Relaxed crystal structures

Tl2SnAs2S6 (P-3), relaxed in r2SCAN+rVV10:
{"group": "P-3", "cell": {"a": 6.686, "c": 7.149}, "sites": [["Tl", "2d", "1/3", "2/3", 0.3829], ["Sn", "1a", 0, 0, 0], ["As", "2d", "1/3", "2/3", 0.9253], ["S", "6g", 0.121, 0.3347, 0.7676]]}

Tl2GeAs2S6 (P-3), relaxed in r2SCAN+rVV10:
{"group": "P-3", "cell": {"a": 6.521, "c": 7.105}, "sites": [["Tl", "2d", "1/3", "2/3", 0.3895], ["Ge", "1a", 0, 0, 0], ["As", "2d", "1/3", "2/3", 0.9381], ["S", "6g", 0.1171, 0.3251, 0.7804]]}

K2SnAs2Se6 (P-3), relaxed in r2SCAN+rVV10:
{"group": "P-3", "cell": {"a": 7.045, "c": 7.349}, "sites": [["K", "2d", "1/3", "2/3", 0.3972], ["Sn", "1a", 0, 0, 0], ["As", "2d", "1/3", "2/3", 0.9337], ["Se", "6g", 0.1029, 0.3358, 0.7678]]}

Na2SnAs2S6 (P-3), relaxed in r2SCAN+rVV10:
{"group": "P-3", "cell": {"a": 6.566, "c": 6.553}, "sites": [["Na", "2d", "1/3", "2/3", 0.4084], ["Sn", "1a", 0, 0, 0], ["As", "2d", "1/3", "2/3", 0.9366], ["S", "6g", 0.0787, 0.3406, 0.758]]}

Tl2SnSb2Se6 (P-31m), relaxed in PBEsol:
{"group": "P-31m", "cell": {"a": 6.854, "c": 7.785}, "sites": [["Tl", "2c", "1/3", "2/3", 0], ["Sn", "1b", 0, 0, 0.5], ["Sb", "2d", "1/3", "2/3", 0.5], ["Se", "6k", 0.3211, 0, 0.2877]]}

Tl2SnSb2Se6 (P-31m), no spin, relaxed in r2SCAN+rVV10:
{"group": "P-31m", "cell": {"a": 6.911, "c": 7.833}, "sites": [["Tl", "2c", "1/3", "2/3", 0], ["Sn", "1b", 0, 0, 0.5], ["Sb", "2d", "1/3", "2/3", 0.5], ["Se", "6k", 0.3173, 0, 0.2904]]}
